Relaxed structures: Ibam V6Si5(110) on Pmn21 Te2SO7(010)

2 cells of V6Si5(110) on 2 of Te2SO7(010), with [001] along [001]; the film is strained by +1.1% and −4.1% in the plane and +0.7% along its normal. The learned potential PET-MAD placed the film on the substrate, for up to three pairs of terminations. DFT then relaxed up to 6 Å on each side of the interface, with the rest of the substrate held and the rest of the film rigid, and the same atoms of each slab alone.

The interface (84 O, 12 S, 40 Si, 24 Te and 48 V atoms), relaxed in r2SCAN+rVV10:
208
Lattice="4.5979 0 0 0 17.6484 0 0 0 51.2" pbc="T T F"
O 0.319 4.415 6.84
O 0.319 13.239 6.84
S 4.328 4.416 8.128
S 4.328 13.24 8.128
O 3.463 3.195 8.343
O 3.466 5.638 8.345
O 3.463 12.019 8.343
O 3.466 14.462 8.345
O 0.731 4.413 9.258
O 0.731 13.238 9.258
Te 2.303 2.673 10.111
Te 2.296 6.148 10.119
Te 2.303 11.497 10.111
Te 2.296 14.972 10.119
O 3.974 1.97 10.726
O 3.965 6.855 10.733
O 3.974 10.794 10.726
O 3.965 15.68 10.733
O 2.817 4.411 10.781
O 2.817 13.235 10.781
O 1.686 2.403 12.035
O 1.678 6.41 12.041
O 1.686 11.227 12.035
O 1.678 15.234 12.041
O 0.513 8.822 12.071
O 0.513 17.646 12.071
Te 4.594 1.777 12.641
Te 4.589 7.047 12.646
Te 4.594 10.601 12.641
Te 4.589 15.871 12.646
O 0.136 4.412 13.638
O 0.136 13.236 13.638
O 3.021 0 13.768
O 3.021 8.824 13.768
O 1.102 1.22 14.558
O 1.102 7.604 14.558
O 1.102 10.044 14.558
O 1.102 16.428 14.558
S 1.938 0 14.763
S 1.938 8.824 14.763
S 4.237 4.412 15.009
S 4.237 13.236 15.009
O 3.401 3.192 15.214
O 3.401 5.632 15.214
O 3.401 12.016 15.214
O 3.401 14.456 15.214
O 0.722 4.412 16.005
O 0.722 13.236 16.005
O 2.435 0 16.134
O 2.435 8.824 16.134
Te 2.282 2.643 17.112
Te 2.282 6.181 17.112
Te 2.282 11.467 17.112
Te 2.282 15.005 17.112
O 4.002 2.091 17.697
O 2.716 4.412 17.721
O 4.002 6.733 17.697
O 4.002 10.915 17.697
O 2.716 13.236 17.721
O 4.002 15.557 17.697
O 0.418 0 18.982
O 1.703 2.321 19.006
O 1.703 6.503 19.006
O 0.418 8.824 18.982
O 1.703 11.145 19.006
O 1.703 15.327 19.006
Te 4.58 1.769 19.591
Te 4.58 7.055 19.591
Te 4.58 10.593 19.591
Te 4.58 15.879 19.591
O 0.136 4.412 20.569
O 0.136 13.236 20.569
O 3.021 0 20.698
O 3.021 8.824 20.698
O 1.102 1.22 21.489
O 1.102 7.604 21.489
O 1.102 10.044 21.489
O 1.102 16.428 21.489
S 1.938 0 21.694
S 1.938 8.824 21.694
S 4.237 4.412 21.939
S 4.237 13.236 21.939
O 3.401 3.192 22.145
O 3.401 5.632 22.145
O 3.401 12.016 22.145
O 3.401 14.456 22.145
O 0.722 4.412 22.935
O 0.722 13.236 22.935
O 2.441 8.822 23.069
O 2.446 17.645 23.067
Te 2.301 2.628 24.025
Te 2.298 6.19 24.025
Te 2.295 11.451 24.093
Te 2.302 15.017 24.094
O 4.068 2.184 24.612
O 2.683 4.409 24.614
O 4.063 6.639 24.613
O 4.015 10.885 24.676
O 2.709 13.233 24.71
O 4.023 15.58 24.674
O 0.403 0.115 25.932
O 1.781 2.342 25.936
O 1.785 6.473 25.94
O 0.406 8.71 25.938
O 1.715 11.107 26.011
O 1.719 15.364 26.009
Te 4.571 2.089 26.545
Te 4.573 6.73 26.544
Te 0.011 16.058 26.549
Te 0.007 10.414 26.55
O 3.103 0.187 27.901
O 3.082 8.631 27.872
O 1.119 1.485 28.416
O 1.104 7.335 28.423
O 1.055 9.784 28.527
O 1.067 16.684 28.517
S 1.892 0.255 28.703
S 1.885 8.564 28.696
O 2.26 8.481 30.142
O 2.243 0.342 30.156
Si 4.557 2.207 31.386
Si 4.56 6.728 31.542
Si 2.275 11.034 31.478
Si 2.27 15.562 31.657
V 1.103 0.069 31.905
V 3.423 0.068 31.894
V 1.142 8.853 31.904
V 3.39 8.858 31.891
V 4.564 4.45 31.99
V 2.257 13.279 31.988
V 2.259 2.884 32.549
V 4.573 11.675 32.498
V 2.261 6.184 32.599
V 4.569 15.026 32.575
Si 2.266 0.728 33.949
V 4.562 1.999 33.943
Si 4.559 9.569 33.951
V 2.262 10.913 33.998
Si 3.417 13.375 34.047
Si 1.114 4.56 34.059
Si 3.412 4.561 34.058
Si 2.267 8.181 34.056
Si 1.112 13.374 34.053
Si 4.558 16.989 34.057
V 4.565 6.978 34.182
V 2.26 15.747 34.25
V 2.264 2.738 35.302
V 4.562 11.571 35.311
V 2.264 6.177 35.746
V 4.562 14.981 35.747
V 1.11 0.148 36.119
V 3.418 0.148 36.119
V 1.118 8.967 36.119
V 3.41 8.967 36.12
V 4.563 4.62 36.206
V 2.265 13.442 36.205
Si 4.564 2.267 36.416
Si 2.264 11.088 36.434
Si 4.563 6.931 36.869
Si 2.264 15.756 36.869
Si 2.265 4.08 37.243
Si 4.564 12.904 37.243
Si 2.265 1.696 37.621
Si 4.564 10.52 37.621
Si 2.264 7.67 37.998
Si 4.563 16.494 37.998
Si 4.564 3.493 38.473
Si 2.265 12.317 38.473
V 4.565 1.146 38.654
V 1.117 5.613 38.715
V 3.415 5.613 38.713
V 2.266 9.97 38.654
V 1.116 14.438 38.713
V 3.416 14.437 38.715
V 4.564 8.41 39.059
V 2.265 17.234 39.059
V 2.265 3.04 39.547
V 4.564 11.864 39.547
Si 4.563 6.401 40.724
V 2.265 7.698 40.714
Si 2.264 15.225 40.724
V 4.564 16.523 40.714
Si 1.114 1.258 40.812
Si 3.415 1.26 40.812
Si 1.116 10.084 40.812
Si 3.413 10.082 40.812
V 4.562 3.728 40.896
Si 2.265 5.036 40.885
V 2.263 12.552 40.896
Si 4.564 13.86 40.885
V 4.564 8.348 42.125
V 2.265 17.172 42.125
V 2.262 2.91 42.458
V 4.561 11.734 42.458
V 1.075 5.805 42.898
V 3.455 5.807 42.9
V 1.156 14.631 42.9
V 3.374 14.629 42.898
V 4.564 1.371 42.971
V 2.265 10.195 42.971
Si 4.561 3.692 43.394
Si 2.261 7.887 43.358
Si 2.262 12.516 43.394
Si 4.56 16.711 43.358
Si 2.263 0.92 44.096
Si 4.562 9.744 44.096
Si 4.558 7.397 44.49
Si 2.259 16.221 44.49

The strained slab of Ibam V6Si5(110) alone (40 Si and 48 V atoms), relaxed in r2SCAN+rVV10:
88
Lattice="4.5979 0 0 0 17.6484 0 0 0 26.88" pbc="T T F"
Si 0.029 2.118 6.824
Si 2.329 10.943 6.824
Si 0.029 6.755 6.982
Si 2.328 15.58 6.982
V 0.029 4.415 7.424
V 2.327 13.24 7.424
V 1.156 0.024 7.503
V 3.5 0.024 7.503
V 1.201 8.848 7.503
V 3.455 8.848 7.503
V 2.329 2.82 7.981
V 2.329 6.204 8.043
V 0.03 11.644 7.981
V 0.029 15.028 8.043
V 0.029 2.048 9.427
V 2.328 10.869 9.427
Si 2.328 0.735 9.484
Si 1.18 4.542 9.499
Si 3.476 4.542 9.499
Si 0.029 9.559 9.484
Si 1.177 13.366 9.499
Si 3.479 13.366 9.499
Si 2.328 8.134 9.594
Si 0.029 16.959 9.594
V 0.029 6.926 9.685
V 2.328 15.752 9.685
V 2.328 2.756 10.79
V 0.029 11.58 10.79
V 2.328 6.137 11.232
V 0.029 14.961 11.231
V 1.173 0.135 11.629
V 3.483 0.135 11.629
V 1.183 8.959 11.629
V 3.472 8.959 11.629
V 0.029 4.609 11.673
V 2.328 13.433 11.673
Si 0.029 2.258 11.908
Si 2.328 11.082 11.908
Si 0.028 6.92 12.359
Si 2.327 15.745 12.359
Si 2.328 4.069 12.733
Si 0.029 12.893 12.733
Si 2.328 1.684 13.111
Si 0.029 10.509 13.111
Si 2.328 7.659 13.488
Si 0.029 16.483 13.488
Si 0.029 3.482 13.963
Si 2.329 12.306 13.963
V 0.03 1.135 14.143
V 2.329 9.959 14.143
V 1.18 5.602 14.204
V 3.478 5.602 14.203
V 1.179 14.427 14.203
V 3.479 14.426 14.204
V 0.029 8.399 14.549
V 2.328 17.223 14.549
V 2.328 3.029 15.037
V 0.029 11.853 15.037
Si 0.029 6.39 16.214
V 2.328 7.687 16.203
Si 2.328 15.214 16.214
V 0.029 16.511 16.203
Si 1.177 1.247 16.302
Si 3.478 1.249 16.302
Si 1.179 10.073 16.302
Si 3.476 10.071 16.302
V 0.027 3.716 16.386
Si 2.328 5.025 16.375
V 2.326 12.541 16.386
Si 0.029 13.849 16.375
V 0.029 8.337 17.615
V 2.328 17.161 17.615
V 2.325 2.898 17.948
V 0.026 11.723 17.948
V 1.138 5.794 18.388
V 3.518 5.796 18.389
V 1.219 14.62 18.389
V 3.437 14.618 18.388
V 0.029 1.36 18.461
V 2.329 10.184 18.461
Si 2.325 7.876 18.847
Si 0.026 16.7 18.847
Si 0.026 3.681 18.883
Si 2.325 12.505 18.883
Si 2.326 0.909 19.585
Si 0.027 9.733 19.585
Si 0.023 7.386 19.979
Si 2.322 16.21 19.979

The interface (84 O, 12 S, 40 Si, 24 Te and 48 V atoms), relaxed in r2SCAN+rVV10:
208
Lattice="4.5979 0 0 0 17.6484 0 0 0 50.4" pbc="T T F"
O 0.319 4.415 6.843
O 0.319 13.239 6.843
S 4.328 4.416 8.131
S 4.328 13.24 8.131
O 3.463 3.195 8.345
O 3.466 5.638 8.348
O 3.463 12.019 8.345
O 3.466 14.462 8.348
O 0.731 4.413 9.261
O 0.731 13.238 9.261
Te 2.303 2.673 10.114
Te 2.296 6.148 10.122
Te 2.303 11.497 10.114
Te 2.296 14.972 10.122
O 3.974 1.97 10.729
O 3.965 6.855 10.736
O 3.974 10.794 10.729
O 3.965 15.68 10.736
O 2.817 4.411 10.783
O 2.817 13.235 10.783
O 1.686 2.403 12.037
O 1.678 6.41 12.043
O 1.686 11.227 12.037
O 1.678 15.234 12.043
O 0.513 8.822 12.074
O 0.513 17.646 12.074
Te 4.594 1.777 12.643
Te 4.589 7.047 12.649
Te 4.594 10.601 12.643
Te 4.589 15.871 12.649
O 0.136 4.412 13.641
O 0.136 13.236 13.641
O 3.021 0 13.77
O 3.021 8.824 13.77
O 1.102 1.22 14.561
O 1.102 7.604 14.561
O 1.102 10.044 14.561
O 1.102 16.428 14.561
S 1.938 0 14.766
S 1.938 8.824 14.766
S 4.237 4.412 15.012
S 4.237 13.236 15.012
O 3.401 3.192 15.217
O 3.401 5.632 15.217
O 3.401 12.016 15.217
O 3.401 14.456 15.217
O 0.722 4.412 16.007
O 0.722 13.236 16.007
O 2.435 0 16.137
O 2.435 8.824 16.137
Te 2.282 2.643 17.114
Te 2.282 6.181 17.114
Te 2.282 11.467 17.114
Te 2.282 15.005 17.114
O 4.002 2.091 17.7
O 2.716 4.412 17.723
O 4.002 6.733 17.7
O 4.002 10.915 17.7
O 2.716 13.236 17.723
O 4.002 15.557 17.7
O 0.418 0 18.985
O 1.703 2.321 19.009
O 1.703 6.503 19.009
O 0.418 8.824 18.985
O 1.703 11.145 19.009
O 1.703 15.327 19.009
Te 4.58 1.769 19.594
Te 4.58 7.055 19.594
Te 4.58 10.593 19.594
Te 4.58 15.879 19.594
O 0.136 4.412 20.571
O 0.136 13.236 20.571
O 3.021 0 20.701
O 3.021 8.824 20.701
O 1.102 1.22 21.492
O 1.102 7.604 21.492
O 1.102 10.044 21.492
O 1.102 16.428 21.492
S 1.938 0 21.697
S 1.938 8.824 21.697
S 4.237 4.412 21.942
S 4.237 13.236 21.942
O 3.401 3.192 22.147
O 3.401 5.632 22.147
O 3.401 12.016 22.147
O 3.401 14.456 22.147
O 0.722 4.412 22.938
O 0.722 13.236 22.938
O 2.437 -0.001 23.071
O 2.44 8.83 23.072
Te 2.26 2.694 24.036
Te 2.275 15.012 24.023
Te 2.292 6.233 24.07
Te 2.31 11.474 24.103
O 4.06 6.67 24.636
O 3.976 15.645 24.623
O 3.969 2.084 24.664
O 2.726 4.438 24.656
O 4.028 10.955 24.696
O 2.755 13.261 24.678
O 0.56 0.055 25.856
O 1.675 2.485 25.948
O 1.668 15.248 25.917
O 1.757 6.605 25.954
O 0.258 8.796 25.98
O 1.718 11.139 26.032
Te 0.002 1.792 26.515
Te 0.002 15.971 26.493
Te 4.51 6.863 26.597
Te 4.591 10.528 26.605
O 3.038 0.07 27.163
O 1.271 16.512 28.256
S 2.176 0.046 28.409
O 1.342 1.268 28.377
O 1.06 7.461 28.373
O 3.085 8.792 28.51
O 0.967 9.931 28.481
S 1.699 8.695 28.907
O 3.004 17.58 29.582
O 1.515 8.621 30.389
Si 3.728 6.213 30.593
Si 1.295 15.067 30.663
Si 1.468 12.779 30.95
Si 3.624 3.924 30.965
Si 1.285 1.224 31.676
Si 1.417 5.799 31.71
Si 3.74 10.097 31.692
Si 3.633 14.654 31.691
V 1.365 3.51 32.136
V 0.265 7.948 32.058
V 2.587 7.944 32.069
V 3.7 12.368 32.147
V 2.473 16.771 32.122
V 0.237 16.745 32.179
V 3.631 2.013 32.681
V 1.408 10.905 32.725
V 3.696 5.362 32.972
V 1.366 14.176 32.995
Si 1.401 8.649 34.143
V 1.36 1.16 34.175
V 3.698 9.973 34.17
Si 3.654 17.487 34.176
Si 0.231 3.635 34.286
Si 2.518 3.645 34.286
V 1.396 6.017 34.336
Si 3.702 7.348 34.3
Si 0.231 12.472 34.306
Si 2.542 12.48 34.3
V 3.67 14.86 34.336
Si 1.374 16.157 34.337
V 3.672 1.832 35.525
V 1.388 10.642 35.521
V 3.683 5.3 36.022
V 1.376 14.12 36.027
V 1.38 3.721 36.44
V 0.231 8.081 36.375
V 2.531 8.082 36.374
V 3.679 12.545 36.44
V 0.232 16.906 36.374
V 2.53 16.905 36.375
Si 1.381 1.377 36.62
Si 3.68 10.201 36.62
Si 1.379 6.024 37.094
Si 3.679 14.848 37.094
Si 3.679 3.173 37.469
Si 1.381 11.997 37.469
Si 3.68 0.788 37.847
Si 1.381 9.612 37.847
Si 3.679 6.763 38.223
Si 1.38 15.587 38.223
Si 1.38 2.595 38.672
Si 3.679 11.419 38.672
V 1.38 0.242 38.874
V 0.234 4.723 38.924
V 2.527 4.722 38.925
V 3.679 9.066 38.874
V 0.228 13.546 38.925
V 2.533 13.547 38.924
V 1.38 7.514 39.293
V 3.679 16.338 39.293
V 3.679 2.125 39.765
V 1.38 10.949 39.765
Si 1.379 5.554 40.94
V 3.678 6.779 40.9
Si 3.678 14.378 40.94
V 1.379 15.603 40.9
Si 0.225 0.322 41.029
Si 2.534 0.322 41.031
Si 0.235 9.146 41.031
Si 2.524 9.146 41.029
V 1.376 2.838 41.138
Si 3.679 4.149 41.067
V 3.675 11.662 41.138
Si 1.38 12.973 41.067
V 1.378 7.471 42.504
V 3.677 16.296 42.504
V 3.681 2.047 42.553
V 1.382 10.871 42.553
V 1.377 0.404 43.115
V 0.301 4.823 43.065
V 2.458 4.823 43.064
V 3.676 9.228 43.115
V 0.159 13.647 43.064
V 2.6 13.648 43.065
Si 3.677 6.906 43.529
Si 1.378 15.73 43.529
Si 1.382 2.691 43.683
Si 3.681 11.515 43.683

The strained slab of Ibam V6Si5(110) alone (40 Si and 48 V atoms), relaxed in r2SCAN+rVV10:
88
Lattice="4.5979 0 0 0 17.6484 0 0 0 26.88" pbc="T T F"
Si 3.662 6.383 6.886
Si 1.364 15.207 6.886
Si 3.662 4.062 7.242
Si 1.359 12.886 7.242
Si 1.363 1.27 7.925
Si 3.662 10.095 7.925
Si 1.363 5.889 7.97
Si 3.663 14.714 7.97
V 1.363 3.586 8.413
V 3.661 12.41 8.413
V 0.186 7.991 8.488
V 2.541 7.991 8.488
V 0.243 16.815 8.488
V 2.485 16.815 8.488
V 3.663 2.083 8.931
V 1.363 10.908 8.931
V 3.662 5.437 9.261
V 1.363 14.261 9.261
V 1.363 1.225 10.451
Si 1.363 8.745 10.486
V 3.662 10.049 10.451
Si 3.662 17.569 10.486
Si 0.219 3.712 10.57
Si 2.507 3.711 10.57
V 1.364 6.094 10.63
Si 3.663 7.392 10.649
Si 0.208 12.535 10.57
Si 2.518 12.536 10.57
V 3.663 14.918 10.63
Si 1.364 16.217 10.649
V 3.663 1.921 11.821
V 1.363 10.745 11.821
V 3.662 5.369 12.325
V 1.363 14.193 12.325
V 1.363 3.805 12.739
V 0.214 8.165 12.674
V 2.514 8.166 12.674
V 3.662 12.629 12.739
V 0.215 16.99 12.674
V 2.513 16.989 12.674
Si 1.364 1.461 12.919
Si 3.663 10.285 12.919
Si 1.362 6.109 13.394
Si 3.661 14.933 13.394
Si 3.662 3.257 13.768
Si 1.363 12.081 13.768
Si 3.663 0.873 14.146
Si 1.364 9.697 14.146
Si 3.662 6.847 14.523
Si 1.363 15.671 14.523
Si 1.363 2.679 14.971
Si 3.662 11.503 14.971
V 1.363 0.326 15.174
V 0.217 4.807 15.223
V 2.51 4.806 15.224
V 3.662 9.15 15.174
V 0.211 13.631 15.224
V 2.516 13.631 15.223
V 1.363 7.599 15.592
V 3.662 16.423 15.592
V 3.662 2.209 16.065
V 1.363 11.033 16.065
Si 1.362 5.638 17.239
V 3.661 6.863 17.199
Si 3.661 14.462 17.239
V 1.362 15.687 17.199
Si 0.208 0.406 17.329
Si 2.516 0.406 17.33
Si 0.217 9.23 17.33
Si 2.506 9.23 17.329
V 1.359 2.922 17.437
Si 3.662 4.233 17.366
V 3.658 11.746 17.437
Si 1.363 13.057 17.366
V 1.361 7.556 18.804
V 3.66 16.38 18.804
V 3.664 2.131 18.852
V 1.365 10.955 18.852
V 1.36 0.488 19.415
V 0.284 4.908 19.365
V 2.441 4.907 19.363
V 3.659 9.312 19.415
V 0.142 13.732 19.363
V 2.583 13.732 19.365
Si 3.66 6.99 19.828
Si 1.361 15.814 19.828
Si 1.365 2.775 19.982
Si 3.664 11.599 19.982
